Relaxed structures: P63/mmc K3P(10-10) on P-3m1 Pr2O3(0001)

2 cells of K3P(10-10) on 9 of Pr2O3(0001), with [1-21-3] along [11-20]; the film is strained by +3.2% and +1.2% in the plane and −1.6% along its normal. The learned potential PET-MAD placed the film on the substrate, for up to three pairs of terminations. DFT then relaxed up to 6 Å on each side of the interface, with the rest of the substrate held and the rest of the film rigid, and the same atoms of each slab alone.

The interface (60 K, 81 O, 20 P and 54 Pr atoms), relaxed in r2SCAN+rVV10:
215
Lattice="11.6454 0 0 -5.8227 10.0852 0 0 0 56" pbc="T T F"
O -0.001 2.239 6.832
O 3.881 2.239 6.832
O 7.763 2.239 6.832
O -1.942 5.6 6.832
O 1.94 5.6 6.832
O 5.822 5.6 6.832
O -3.883 8.962 6.832
O -0.001 8.962 6.832
O 3.881 8.962 6.832
Pr 1.939 1.116 7.489
Pr 5.821 1.116 7.489
Pr 9.703 1.116 7.489
Pr -0.002 4.478 7.489
Pr 3.88 4.478 7.489
Pr 7.762 4.478 7.489
Pr -1.943 7.84 7.489
Pr 1.939 7.84 7.489
Pr 5.821 7.84 7.489
O 0.003 0.006 9.042
O 3.885 0.006 9.042
O 7.767 0.006 9.042
O -1.938 3.368 9.042
O 1.944 3.368 9.042
O 5.826 3.368 9.042
O -3.879 6.73 9.042
O 0.003 6.73 9.042
O 3.885 6.73 9.042
Pr -0.002 2.24 10.556
Pr 3.879 2.24 10.556
Pr 7.761 2.24 10.556
Pr -1.943 5.601 10.556
Pr 1.939 5.601 10.556
Pr 5.82 5.601 10.556
Pr -3.884 8.963 10.556
Pr -0.002 8.963 10.556
Pr 3.88 8.963 10.556
O 1.943 1.121 11.239
O 5.825 1.121 11.239
O 9.706 1.121 11.239
O 0.002 4.483 11.239
O 3.884 4.483 11.239
O 7.766 4.483 11.239
O -1.939 7.845 11.239
O 1.943 7.845 11.239
O 5.825 7.845 11.239
O 0 2.241 13.03
O 3.882 2.241 13.03
O 7.764 2.241 13.03
O -1.941 5.603 13.03
O 1.941 5.603 13.03
O 5.823 5.603 13.03
O -3.882 8.965 13.03
O 0 8.965 13.03
O 3.882 8.965 13.03
Pr 1.941 1.121 13.68
Pr 5.823 1.121 13.68
Pr 9.705 1.121 13.68
Pr 0 4.482 13.68
Pr 3.882 4.482 13.68
Pr 7.764 4.482 13.68
Pr -1.941 7.844 13.68
Pr 1.941 7.844 13.68
Pr 5.823 7.844 13.68
O 0 0 15.167
O 3.882 0 15.167
O 7.764 0 15.167
O -1.941 3.362 15.167
O 1.941 3.362 15.167
O 5.823 3.362 15.167
O -3.882 6.723 15.167
O 0 6.723 15.167
O 3.882 6.723 15.167
Pr 0 2.241 16.654
Pr 3.882 2.241 16.654
Pr 7.764 2.241 16.654
Pr -1.941 5.603 16.654
Pr 1.941 5.603 16.654
Pr 5.823 5.603 16.654
Pr -3.882 8.965 16.654
Pr 0 8.965 16.654
Pr 3.882 8.965 16.654
O 1.941 1.121 17.303
O 5.823 1.121 17.303
O 9.705 1.121 17.303
O 0 4.482 17.303
O 3.882 4.482 17.303
O 7.764 4.482 17.303
O -1.941 7.844 17.303
O 1.941 7.844 17.303
O 5.823 7.844 17.303
O 3.865 2.236 19.032
O -1.958 5.597 19.026
O 1.937 5.583 19.043
O -0.022 8.972 19.044
O -0.01 2.254 19.096
O 7.792 2.256 19.135
O 5.847 5.611 19.124
O -3.867 8.948 19.057
O 3.894 8.976 19.128
Pr 1.943 1.11 19.669
Pr -0.015 4.513 19.685
Pr -1.928 7.823 19.684
Pr 1.904 7.825 19.68
Pr 5.848 7.851 19.739
Pr 5.823 1.147 19.764
Pr 9.716 1.13 19.768
Pr 3.906 4.474 19.763
Pr 7.78 4.495 19.82
O 0.147 0.009 21.069
O 5.502 3.172 21.198
O -1.773 3.621 21.242
O -3.61 6.777 21.232
O 1.956 3.434 21.293
O -0.005 6.715 21.317
O 3.578 6.761 21.259
O 1.805 9.812 21.258
O -1.902 10.07 21.271
Pr 3.717 8.854 22.537
Pr 0.073 2.32 22.566
Pr -3.825 8.999 22.558
Pr -1.918 5.625 22.739
Pr 1.933 5.614 22.749
Pr -0.007 8.958 22.73
Pr 3.935 2.29 22.751
O 9.83 1.042 23.07
O 5.801 8.012 23.279
O 1.885 1.103 23.423
O 0.027 4.436 23.621
O 1.917 7.835 23.636
O -1.973 7.898 23.59
O 5.749 1.059 23.67
Pr 7.886 2.147 23.657
O 3.807 4.482 23.719
O 7.855 4.543 23.755
Pr 5.823 5.771 23.824
K 5.467 9.902 25.272
K -2.644 8.187 26.182
K 5.356 0.752 26.259
K -0.088 3.636 26.3
K 3.237 4.344 26.307
P 8.546 1.563 26.386
K 8.546 4.774 26.414
K 2.065 8.115 26.376
P 5.776 6.542 26.609
P -0.451 6.539 28.162
P 2.804 1.655 28.251
K 5.987 3.435 28.337
K 5.738 9.894 28.432
K 7.784 6.608 29.25
K 4.19 6.647 29.39
K 8.72 1.626 29.613
K 1.077 4.038 29.733
K -1.198 9.374 29.697
P 7.225 4.166 31.325
P 4.314 9.209 31.325
K 1.373 0.781 31.39
K 4.339 2.512 31.392
K -1.538 5.824 31.39
K 1.428 7.554 31.392
K 7.195 0.775 32.983
K 10.16 2.514 32.982
P 1.399 4.175 33.047
K 4.284 5.817 32.983
K 7.248 7.556 32.982
P -1.513 9.218 33.047
K 2.848 1.645 34.618
K 7.217 4.162 34.566
K -0.064 6.687 34.618
K 4.305 9.204 34.566
P 8.681 1.645 36.135
P 5.769 6.687 36.135
K -0.083 3.302 36.2
K 2.884 5.033 36.203
K -2.994 8.345 36.2
K -0.028 10.075 36.203
K 5.739 3.296 37.793
K 8.704 5.035 37.793
K 2.828 8.339 37.793
K 5.793 10.078 37.793
P 2.854 1.654 37.857
P -0.057 6.697 37.857
K 8.672 1.64 39.376
K 1.392 4.166 39.428
K 5.761 6.683 39.376
K -1.519 9.209 39.428
P 7.225 4.166 40.945
P 4.314 9.209 40.945
K 1.373 0.781 41.01
K 4.339 2.512 41.013
K -1.538 5.824 41.01
K 1.428 7.554 41.013
K 7.195 0.775 42.603
K 10.16 2.514 42.603
K 4.284 5.817 42.603
K 7.248 7.556 42.603
P 1.399 4.175 42.667
P -1.513 9.218 42.667
K 2.845 1.648 44.177
K -0.066 6.691 44.177
K 7.214 4.16 44.256
K 4.303 9.203 44.256
K 5.807 0.002 45.783
K -0.101 3.312 45.78
K 2.895 5.044 45.783
K -3.013 8.355 45.78
P 8.68 1.648 45.856
P 5.769 6.691 45.856
P 2.842 1.668 47.374
P -0.069 6.71 47.374
K 0.04 0.046 47.528
K 5.653 3.271 47.532
K -2.871 5.088 47.528
K 2.742 8.313 47.532
K 1.398 4.188 49.077
K -1.514 9.23 49.077

The strained slab of P63/mmc K3P(10-10) alone (60 K and 20 P atoms), relaxed in r2SCAN+rVV10:
80
Lattice="11.6454 0 0 -5.8227 10.0852 0 0 0 38.4" pbc="T T F"
K 7.287 4.189 7.119
K 4.379 9.218 7.125
K 5.953 0.022 8.67
K -0.092 3.248 8.654
K 2.996 5.105 8.674
K -3.023 8.317 8.676
P 8.737 1.667 8.821
P 5.815 6.701 8.829
P 2.902 1.658 10.34
P 0.012 6.71 10.338
K 0.042 0.006 10.414
K 5.769 3.326 10.401
K -2.85 5.035 10.412
K 2.896 8.353 10.429
K 1.445 4.17 11.942
K -1.458 9.225 11.937
K 8.718 1.648 12.015
K 5.835 6.692 12.027
P 7.282 4.178 13.529
P 4.371 9.22 13.529
K 1.43 0.793 13.594
K 4.396 2.523 13.596
K -1.481 5.835 13.594
K 1.485 7.566 13.596
K 7.252 0.786 15.187
K -1.428 2.525 15.186
K 4.341 5.829 15.187
K -4.34 7.568 15.186
P 1.456 4.187 15.251
P -1.456 9.229 15.251
K 2.905 1.656 16.822
K 7.274 4.173 16.77
K -0.007 6.699 16.822
K 4.362 9.216 16.77
P 8.738 1.656 18.339
P 5.826 6.699 18.339
K 5.852 0.002 18.407
K -0.025 3.314 18.404
K 2.941 5.044 18.407
K -2.937 8.356 18.404
K 0.027 0.004 19.997
K 5.797 3.308 19.997
K -2.884 5.046 19.997
K 2.885 8.35 19.997
P 2.911 1.666 20.061
P 0 6.708 20.061
K 8.729 1.652 21.58
K 1.449 4.178 21.632
K 5.818 6.694 21.58
K -1.462 9.22 21.632
P 7.282 4.178 23.149
P 4.371 9.22 23.149
K 1.43 0.793 23.214
K 4.396 2.523 23.217
K -1.481 5.835 23.214
K 1.485 7.566 23.217
K 7.252 0.786 24.807
K -1.428 2.525 24.807
K 4.341 5.829 24.807
K -4.34 7.568 24.807
P 1.456 4.187 24.871
P -1.456 9.229 24.871
K 2.903 1.66 26.381
K -0.009 6.702 26.381
K 7.271 4.171 26.46
K 4.36 9.214 26.46
K 5.864 0.013 27.987
K -0.044 3.324 27.985
K 2.952 5.056 27.987
K -2.955 8.366 27.985
P 8.737 1.659 28.06
P 5.826 6.702 28.06
P 2.9 1.679 29.578
P -0.012 6.722 29.578
K 0.097 0.057 29.732
K 5.71 3.282 29.735
K -2.814 5.1 29.732
K 2.799 8.325 29.735
K 1.455 4.199 31.281
K -1.457 9.242 31.281
